Relaxed crystal structures

FeHf14ZrO32 (P1), relaxed in r2SCAN:
{"group": "P1", "cell": {"a": 8.55, "b": 8.428, "c": 9.46, "alpha": 110.64, "beta": 107.89, "gamma": 105.23}, "sites": [["Hf", "1a", 0.1248, 0.1172, 0.284], ["Hf", "1a", 0.8794, 0.8823, 0.7231], ["Hf", "1a", 0.1255, 0.6103, 0.7831], ["Hf", "1a", 0.8802, 0.3825, 0.2166], ["Hf", "1a", 0.1719, 0.4145, 0.0351], ["Hf", "1a", 0.835, 0.5875, 0.963], ["Hf", "1a", 0.1705, 0.9054, 0.5389], ["Hf", "1a", 0.8346, 0.083, 0.4653], ["Hf", "1a", 0.3412, 0.0915, 0.9716], ["Hf", "1a", 0.6681, 0.9056, 0.042], ["Hf", "1a", 0.3396, 0.5911, 0.4667], ["Hf", "1a", 0.6657, 0.3968, 0.5252], ["Hf", "1a", 0.3806, 0.3811, 0.716], ["Hf", "1a", 0.6318, 0.6194, 0.283], ["Fe", "1a", 0.3546, 0.8905, 0.2163], ["Zr", "1a", 0.6291, 0.1132, 0.7849], ["O", "1a", 0.0948, 0.1267, 0.9002], ["O", "1a", 0.919, 0.8686, 0.1034], ["O", "1a", 0.0932, 0.6294, 0.3905], ["O", "1a", 0.9127, 0.3648, 0.6031], ["O", "1a", 0.1018, 0.6355, 0.0042], ["O", "1a", 0.8936, 0.3476, 0.9867], ["O", "1a", 0.1144, 0.1361, 0.5094], ["O", "1a", 0.8991, 0.8485, 0.4961], ["O", "1a", 0.1433, 0.3495, 0.2369], ["O", "1a", 0.8669, 0.6471, 0.7572], ["O", "1a", 0.1473, 0.8455, 0.7423], ["O", "1a", 0.8774, 0.1568, 0.2661], ["O", "1a", 0.245, 0.9408, 0.3525], ["O", "1a", 0.7676, 0.0505, 0.6445], ["O", "1a", 0.2364, 0.4362, 0.8516], ["O", "1a", 0.7623, 0.5449, 0.1368], ["O", "1a", 0.2669, 0.0465, 0.1465], ["O", "1a", 0.7381, 0.94, 0.859], ["O", "1a", 0.2677, 0.5526, 0.6415], ["O", "1a", 0.7422, 0.4437, 0.3563], ["O", "1a", 0.3709, 0.1539, 0.769], ["O", "1a", 0.6735, 0.8438, 0.2389], ["O", "1a", 0.3758, 0.6753, 0.2549], ["O", "1a", 0.6351, 0.3422, 0.7328], ["O", "1a", 0.3917, 0.3466, 0.4838], ["O", "1a", 0.6082, 0.6424, 0.5085], ["O", "1a", 0.3933, 0.8495, 1.0085], ["O", "1a", 0.6108, 0.1397, 0.0166], ["O", "1a", 0.4133, 0.8681, 0.607], ["O", "1a", 0.588, 0.114, 0.3825], ["O", "1a", 0.4135, 0.3717, 0.1147], ["O", "1a", 0.5898, 0.6271, 0.8917]]}

Hf14ZrTcO32 (P1), relaxed in r2SCAN:
{"group": "P1", "cell": {"a": 8.539, "b": 8.474, "c": 9.486, "alpha": 110.77, "beta": 108, "gamma": 105.36}, "sites": [["Hf", "1a", 0.1248, 0.1172, 0.284], ["Hf", "1a", 0.8793, 0.8789, 0.7191], ["Hf", "1a", 0.1274, 0.6097, 0.7789], ["Hf", "1a", 0.8796, 0.3804, 0.2134], ["Hf", "1a", 0.175, 0.4094, 0.0341], ["Hf", "1a", 0.8353, 0.5875, 0.9625], ["Hf", "1a", 0.1691, 0.904, 0.5352], ["Hf", "1a", 0.8333, 0.0799, 0.4617], ["Hf", "1a", 0.3408, 0.0888, 0.9656], ["Hf", "1a", 0.6689, 0.9045, 0.0367], ["Hf", "1a", 0.3398, 0.5894, 0.4635], ["Hf", "1a", 0.6664, 0.3975, 0.5254], ["Hf", "1a", 0.3784, 0.3787, 0.7134], ["Hf", "1a", 0.6321, 0.6165, 0.2819], ["Tc", "1a", 0.3519, 0.8818, 0.2079], ["Zr", "1a", 0.6299, 0.1123, 0.7813], ["O", "1a", 0.0949, 0.1265, 0.8927], ["O", "1a", 0.9192, 0.8672, 0.1036], ["O", "1a", 0.0936, 0.6277, 0.3871], ["O", "1a", 0.9098, 0.3609, 0.6031], ["O", "1a", 0.115, 0.6489, 0.0155], ["O", "1a", 0.8975, 0.352, 0.9837], ["O", "1a", 0.1115, 0.1393, 0.5108], ["O", "1a", 0.8965, 0.8468, 0.4904], ["O", "1a", 0.1398, 0.3448, 0.2334], ["O", "1a", 0.8701, 0.6459, 0.759], ["O", "1a", 0.1408, 0.8419, 0.7366], ["O", "1a", 0.8749, 0.1542, 0.264], ["O", "1a", 0.2434, 0.9467, 0.3603], ["O", "1a", 0.7641, 0.0447, 0.6386], ["O", "1a", 0.2398, 0.4417, 0.8542], ["O", "1a", 0.7625, 0.544, 0.1351], ["O", "1a", 0.2664, 0.0522, 0.1428], ["O", "1a", 0.7433, 0.9425, 0.8591], ["O", "1a", 0.262, 0.5464, 0.6356], ["O", "1a", 0.744, 0.442, 0.3559], ["O", "1a", 0.3701, 0.152, 0.7652], ["O", "1a", 0.6643, 0.8395, 0.2331], ["O", "1a", 0.3785, 0.6613, 0.2613], ["O", "1a", 0.6345, 0.3408, 0.7309], ["O", "1a", 0.3915, 0.3469, 0.4828], ["O", "1a", 0.6124, 0.6398, 0.5106], ["O", "1a", 0.3933, 0.8471, 0.9897], ["O", "1a", 0.6142, 0.1418, 0.0135], ["O", "1a", 0.4133, 0.8652, 0.6086], ["O", "1a", 0.5828, 0.1111, 0.3792], ["O", "1a", 0.4158, 0.3675, 0.1092], ["O", "1a", 0.5914, 0.6256, 0.8876]]}

FeHf14ZrO32 (P1), relaxed in r2SCAN0:
{"group": "P1", "cell": {"a": 8.521, "b": 8.397, "c": 9.425, "alpha": 110.53, "beta": 107.99, "gamma": 105.33}, "sites": [["Hf", "1a", 0.1248, 0.1172, 0.284], ["Hf", "1a", 0.8785, 0.8809, 0.7215], ["Hf", "1a", 0.126, 0.6104, 0.782], ["Hf", "1a", 0.8793, 0.3819, 0.2156], ["Hf", "1a", 0.1719, 0.4133, 0.0346], ["Hf", "1a", 0.8356, 0.5883, 0.9621], ["Hf", "1a", 0.1698, 0.9044, 0.5368], ["Hf", "1a", 0.8335, 0.083, 0.4637], ["Hf", "1a", 0.3418, 0.0915, 0.9691], ["Hf", "1a", 0.6679, 0.9047, 0.0402], ["Hf", "1a", 0.3401, 0.5921, 0.4657], ["Hf", "1a", 0.6646, 0.3948, 0.5239], ["Hf", "1a", 0.3793, 0.3806, 0.7151], ["Hf", "1a", 0.6323, 0.6191, 0.282], ["Fe", "1a", 0.3529, 0.8878, 0.2138], ["Zr", "1a", 0.6302, 0.1132, 0.7835], ["O", "1a", 0.0951, 0.1255, 0.9007], ["O", "1a", 0.9182, 0.8693, 0.1014], ["O", "1a", 0.0933, 0.6286, 0.3902], ["O", "1a", 0.9118, 0.3645, 0.6021], ["O", "1a", 0.1044, 0.6379, 0.0054], ["O", "1a", 0.8937, 0.3485, 0.9858], ["O", "1a", 0.1141, 0.1367, 0.509], ["O", "1a", 0.8981, 0.8487, 0.4946], ["O", "1a", 0.1429, 0.3495, 0.2363], ["O", "1a", 0.8671, 0.646, 0.7565], ["O", "1a", 0.1457, 0.8452, 0.7406], ["O", "1a", 0.877, 0.1559, 0.2652], ["O", "1a", 0.2416, 0.9406, 0.3507], ["O", "1a", 0.7689, 0.0509, 0.6444], ["O", "1a", 0.2358, 0.4364, 0.8511], ["O", "1a", 0.7634, 0.5456, 0.1365], ["O", "1a", 0.2681, 0.0457, 0.1463], ["O", "1a", 0.737, 0.9394, 0.8569], ["O", "1a", 0.2681, 0.5529, 0.6411], ["O", "1a", 0.7415, 0.4429, 0.3551], ["O", "1a", 0.3706, 0.1529, 0.7679], ["O", "1a", 0.6715, 0.8432, 0.237], ["O", "1a", 0.376, 0.6742, 0.2552], ["O", "1a", 0.6344, 0.3421, 0.732], ["O", "1a", 0.3909, 0.3472, 0.4833], ["O", "1a", 0.6089, 0.6418, 0.5078], ["O", "1a", 0.3923, 0.8507, 1.0059], ["O", "1a", 0.6119, 0.1399, 0.0148], ["O", "1a", 0.4132, 0.8689, 0.6061], ["O", "1a", 0.5862, 0.1121, 0.3813], ["O", "1a", 0.4133, 0.371, 0.1135], ["O", "1a", 0.59, 0.6262, 0.891]]}

CrHf14ZrO32 (P1), relaxed in r2SCAN:
{"group": "P1", "cell": {"a": 8.45, "b": 8.457, "c": 9.462, "alpha": 110.92, "beta": 108.1, "gamma": 104.73}, "sites": [["Hf", "1a", 0.1248, 0.1172, 0.284], ["Hf", "1a", 0.8726, 0.8842, 0.717], ["Hf", "1a", 0.121, 0.6187, 0.7864], ["Hf", "1a", 0.8699, 0.3833, 0.2158], ["Hf", "1a", 0.1664, 0.4177, 0.0384], ["Hf", "1a", 0.8313, 0.5939, 0.9677], ["Hf", "1a", 0.1644, 0.9087, 0.5303], ["Hf", "1a", 0.8245, 0.0887, 0.462], ["Hf", "1a", 0.3293, 0.0916, 0.967], ["Hf", "1a", 0.66, 0.9104, 0.0356], ["Hf", "1a", 0.3296, 0.592, 0.4654], ["Hf", "1a", 0.66, 0.4048, 0.5303], ["Hf", "1a", 0.3715, 0.3844, 0.7162], ["Hf", "1a", 0.619, 0.6208, 0.2847], ["Cr", "1a", 0.3681, 0.8884, 0.2136], ["Zr", "1a", 0.6215, 0.1185, 0.7834], ["O", "1a", 0.0858, 0.1321, 0.895], ["O", "1a", 0.9074, 0.8699, 0.1165], ["O", "1a", 0.0838, 0.632, 0.3853], ["O", "1a", 0.9043, 0.3656, 0.6099], ["O", "1a", 0.113, 0.6561, 0.0218], ["O", "1a", 0.8881, 0.3579, 0.9865], ["O", "1a", 0.1081, 0.1422, 0.5096], ["O", "1a", 0.8843, 0.8527, 0.4814], ["O", "1a", 0.1296, 0.3455, 0.2349], ["O", "1a", 0.8652, 0.6547, 0.7656], ["O", "1a", 0.1292, 0.8461, 0.7331], ["O", "1a", 0.8639, 0.1561, 0.2657], ["O", "1a", 0.2503, 0.9467, 0.3558], ["O", "1a", 0.7549, 0.0498, 0.6388], ["O", "1a", 0.2355, 0.447, 0.8591], ["O", "1a", 0.748, 0.5485, 0.1359], ["O", "1a", 0.263, 0.0453, 0.1441], ["O", "1a", 0.7409, 0.9508, 0.8638], ["O", "1a", 0.2514, 0.5503, 0.6377], ["O", "1a", 0.7395, 0.4517, 0.3621], ["O", "1a", 0.3626, 0.156, 0.7655], ["O", "1a", 0.617, 0.8462, 0.2311], ["O", "1a", 0.3664, 0.665, 0.2667], ["O", "1a", 0.6283, 0.3479, 0.7346], ["O", "1a", 0.385, 0.3531, 0.4844], ["O", "1a", 0.6063, 0.6475, 0.5157], ["O", "1a", 0.3825, 0.8526, 0.9905], ["O", "1a", 0.6054, 0.1469, 0.0158], ["O", "1a", 0.4063, 0.8682, 0.6133], ["O", "1a", 0.5759, 0.1227, 0.382], ["O", "1a", 0.4067, 0.37, 0.1163], ["O", "1a", 0.5843, 0.6335, 0.8882]]}

Hf14ZrVO32 (P1), relaxed in r2SCAN:
{"group": "P1", "cell": {"a": 8.485, "b": 8.455, "c": 9.457, "alpha": 110.93, "beta": 107.98, "gamma": 104.89}, "sites": [["Hf", "1a", 0.1248, 0.1172, 0.284], ["Hf", "1a", 0.8759, 0.8865, 0.7209], ["Hf", "1a", 0.1238, 0.6182, 0.7883], ["Hf", "1a", 0.8724, 0.3833, 0.2175], ["Hf", "1a", 0.1688, 0.4196, 0.04], ["Hf", "1a", 0.8335, 0.5926, 0.9688], ["Hf", "1a", 0.1667, 0.9078, 0.5342], ["Hf", "1a", 0.8325, 0.088, 0.465], ["Hf", "1a", 0.3323, 0.0928, 0.9695], ["Hf", "1a", 0.6618, 0.9093, 0.0385], ["Hf", "1a", 0.3323, 0.5917, 0.4661], ["Hf", "1a", 0.6644, 0.4102, 0.5343], ["Hf", "1a", 0.3746, 0.3848, 0.7179], ["Hf", "1a", 0.6216, 0.6215, 0.2858], ["V", "1a", 0.3754, 0.8999, 0.224], ["Zr", "1a", 0.6238, 0.1179, 0.7855], ["O", "1a", 0.0885, 0.1332, 0.8964], ["O", "1a", 0.9105, 0.8701, 0.1147], ["O", "1a", 0.086, 0.631, 0.3895], ["O", "1a", 0.9058, 0.3663, 0.6092], ["O", "1a", 0.1086, 0.6498, 0.0171], ["O", "1a", 0.8894, 0.3557, 0.9885], ["O", "1a", 0.1107, 0.1414, 0.5112], ["O", "1a", 0.8898, 0.853, 0.4874], ["O", "1a", 0.132, 0.346, 0.2364], ["O", "1a", 0.8663, 0.6549, 0.7653], ["O", "1a", 0.1338, 0.8471, 0.7373], ["O", "1a", 0.8672, 0.1566, 0.2679], ["O", "1a", 0.2465, 0.9414, 0.3538], ["O", "1a", 0.7569, 0.0503, 0.6394], ["O", "1a", 0.2369, 0.4458, 0.859], ["O", "1a", 0.7534, 0.5498, 0.1393], ["O", "1a", 0.2634, 0.0489, 0.1459], ["O", "1a", 0.7414, 0.95, 0.8647], ["O", "1a", 0.2561, 0.5508, 0.6401], ["O", "1a", 0.7381, 0.4482, 0.3612], ["O", "1a", 0.3657, 0.1562, 0.7672], ["O", "1a", 0.6328, 0.8472, 0.2365], ["O", "1a", 0.3683, 0.6661, 0.2686], ["O", "1a", 0.6311, 0.3467, 0.7348], ["O", "1a", 0.3881, 0.3517, 0.4853], ["O", "1a", 0.6087, 0.6477, 0.517], ["O", "1a", 0.3865, 0.8542, 0.9961], ["O", "1a", 0.6072, 0.1463, 0.0178], ["O", "1a", 0.4085, 0.8685, 0.6134], ["O", "1a", 0.5775, 0.1194, 0.3796], ["O", "1a", 0.4092, 0.3721, 0.1158], ["O", "1a", 0.5868, 0.6323, 0.8903]]}

MnHf14ZrO32 (P1), relaxed in r2SCAN:
{"group": "P1", "cell": {"a": 8.538, "b": 8.448, "c": 9.457, "alpha": 110.8, "beta": 107.96, "gamma": 105.55}, "sites": [["Hf", "1a", 0.1248, 0.1172, 0.284], ["Hf", "1a", 0.8803, 0.8812, 0.7225], ["Hf", "1a", 0.1272, 0.6118, 0.7823], ["Hf", "1a", 0.8793, 0.3813, 0.2145], ["Hf", "1a", 0.1773, 0.4167, 0.0388], ["Hf", "1a", 0.8364, 0.5902, 0.9643], ["Hf", "1a", 0.1702, 0.9053, 0.535], ["Hf", "1a", 0.832, 0.0789, 0.4617], ["Hf", "1a", 0.3411, 0.09, 0.9693], ["Hf", "1a", 0.6667, 0.9056, 0.0392], ["Hf", "1a", 0.3404, 0.5915, 0.4654], ["Hf", "1a", 0.6633, 0.3945, 0.5237], ["Hf", "1a", 0.3782, 0.38, 0.715], ["Hf", "1a", 0.6324, 0.6192, 0.2837], ["Mn", "1a", 0.3467, 0.8874, 0.2091], ["Zr", "1a", 0.6302, 0.1141, 0.7827], ["O", "1a", 0.0958, 0.1276, 0.8991], ["O", "1a", 0.9179, 0.8693, 0.1022], ["O", "1a", 0.0933, 0.6283, 0.3891], ["O", "1a", 0.9071, 0.3605, 0.6018], ["O", "1a", 0.1193, 0.6586, 0.0227], ["O", "1a", 0.899, 0.3551, 0.985], ["O", "1a", 0.1114, 0.1372, 0.5093], ["O", "1a", 0.8981, 0.8477, 0.494], ["O", "1a", 0.1415, 0.3472, 0.2351], ["O", "1a", 0.8696, 0.6456, 0.7592], ["O", "1a", 0.1441, 0.8436, 0.7394], ["O", "1a", 0.875, 0.1563, 0.2656], ["O", "1a", 0.243, 0.9429, 0.3538], ["O", "1a", 0.7658, 0.0467, 0.641], ["O", "1a", 0.2356, 0.4399, 0.8534], ["O", "1a", 0.7624, 0.5445, 0.136], ["O", "1a", 0.2673, 0.0477, 0.1459], ["O", "1a", 0.7405, 0.9421, 0.8592], ["O", "1a", 0.2641, 0.5507, 0.6394], ["O", "1a", 0.7415, 0.4403, 0.3553], ["O", "1a", 0.3698, 0.1539, 0.7672], ["O", "1a", 0.6713, 0.8399, 0.2344], ["O", "1a", 0.3805, 0.6717, 0.2613], ["O", "1a", 0.6341, 0.3415, 0.7311], ["O", "1a", 0.3905, 0.3474, 0.4841], ["O", "1a", 0.6113, 0.6398, 0.511], ["O", "1a", 0.3934, 0.8505, 1.0021], ["O", "1a", 0.6128, 0.1418, 0.0139], ["O", "1a", 0.4132, 0.8678, 0.6084], ["O", "1a", 0.5731, 0.1004, 0.3729], ["O", "1a", 0.4151, 0.37, 0.1128], ["O", "1a", 0.5907, 0.6261, 0.8899]]}
